Relaxed structures from a DFT study of TiF4 adsorbed on fluorinated monoclinic HfO2(-111), with 18.3 F per nm²

They can include metastable forms and reference structures, such as a clean host or a free molecule. Learned potentials proposed many of the starting structures, and made any amorphous part.

A slab (F52Hf36O48Ti), relaxed in r2SCAN+rVV10 with the first 48 atoms held:
137
Lattice="11.8704 0 0 -4.9449 11.0328 0 0 0 28" pbc="T T F"
F 9.338 1.95 5.002
F 3.736 5.632 5
F -1.868 9.308 5
F 6.496 1.331 5.55
F 0.893 5.012 5.549
F 7.156 8.689 5.55
F 2.478 2.905 5.79
F 8.741 6.584 5.793
F 3.136 10.257 5.793
F -0.059 2.375 5.91
F 6.208 6.051 5.912
F 0.603 9.726 5.913
F 7.902 3.656 6.112
F 2.297 7.333 6.113
F -3.308 11.009 6.113
F 10.588 0.273 6.436
F 4.982 3.952 6.436
F -0.624 7.63 6.437
O 4.238 0.622 6.831
Hf 9.644 2.478 6.787
O -1.368 4.301 6.831
Hf 4.039 6.155 6.787
O 4.898 7.978 6.832
Hf -1.566 9.832 6.787
Hf 6.326 0.195 7.047
Hf 0.721 3.875 7.045
Hf 6.986 7.552 7.046
Hf 3.796 2.488 7.232
Hf -1.809 6.166 7.234
Hf 4.457 9.844 7.234
F 8.348 0.873 7.5
F 2.743 4.551 7.499
F -2.862 8.229 7.502
Hf 0.484 0.349 7.714
Hf 6.749 4.027 7.713
Hf 1.143 7.705 7.713
F 1.806 2.053 7.871
O 5.873 2.157 7.941
F 8.072 5.729 7.873
O 0.267 5.835 7.941
F 2.467 9.407 7.875
O 6.533 9.512 7.942
O -0.677 2.062 8.205
O 5.588 5.74 8.205
O -0.017 9.419 8.206
O 8.494 3.226 8.455
O 2.889 6.904 8.455
O -2.716 10.583 8.455
O 3.802 2.923 9.208
O -1.799 6.594 9.157
O 4.471 10.28 9.167
O 6.598 0.24 9.509
O 0.983 3.826 9.479
O 7.283 7.536 9.458
O 0.217 0.255 9.815
O 6.491 3.928 9.818
O 0.858 7.632 9.798
Hf -0.076 5.635 10.065
Hf 6.173 9.307 10.068
Hf 5.459 2.013 10.161
O 4.898 7.756 10.217
O 4.196 0.436 10.279
Hf -0.281 2.309 10.286
O -1.402 4.09 10.268
Hf 5.966 5.977 10.273
Hf 0.381 9.684 10.302
Hf 8.541 3.467 10.5
O 4.051 5.359 10.538
Hf 2.912 7.14 10.499
Hf -2.68 10.813 10.511
O 9.631 1.683 10.557
O -1.559 9.034 10.562
Hf 8.339 0.115 10.711
Hf -2.849 7.476 10.696
Hf 2.742 3.833 10.811
O 1.761 1.834 11.039
O 8.014 5.528 11.034
O 2.41 9.22 10.97
O 1.669 5.595 11.142
O -3.966 9.224 11.306
O 7.252 1.933 11.392
O -1.189 6.496 11.601
O 5.095 10.175 11.608
O 4.458 2.926 11.768
O -0.243 2.647 12.36
O 5.954 6.11 12.38
O 0.474 10.05 12.351
O 3.486 7.56 12.504
O -2.315 10.974 12.592
O 8.906 3.706 12.651
F 0.793 7.539 12.825
F 0.162 0.049 12.855
O -3.186 7.289 12.879
O 3.082 10.963 12.888
O 2.28 3.592 12.989
Hf 1.523 1.689 13.106
Hf 7.769 5.464 13.105
Hf 2.17 9.081 13.091
F 0.078 5.05 13.272
F 6.232 8.532 13.309
F 6.481 3.721 13.375
Hf -1.08 6.99 13.508
Hf 5.146 10.608 13.53
F 5.622 1.357 13.561
Hf 7.708 1.921 13.66
Hf -3.616 9.28 13.728
O 9.751 1.479 13.823
Hf 4.334 3.371 13.809
Hf 4.804 6.982 13.892
O -1.529 8.858 13.948
Hf -1.275 3.323 13.966
Hf -0.67 10.691 14.029
O 3.79 5.29 14.057
F 3.329 1.635 14.24
F -2.205 5.445 14.343
F 4.012 9.123 14.38
F 0.266 1.954 14.683
Hf 1.746 5.197 14.725
F 6.643 6.048 14.707
F 2.423 7.322 14.745
F 1.095 9.607 14.706
F -2.966 10.81 14.874
F 8.701 3.288 15.027
F 6.45 10.201 14.983
F 0.121 6.613 15.119
F 7.473 0.983 15.286
F 8.119 8.187 15.273
F 2.583 3.57 15.443
F -0.018 4.162 15.44
F 5.288 3.174 15.452
F 4.429 0.017 15.875
F 4.585 7.128 15.941
F 2.286 5.755 16.571
F 3.497 9.307 16.881
Ti 2.942 7.654 17.035
F 1.254 8.016 17.272
F 3.531 7.165 18.585
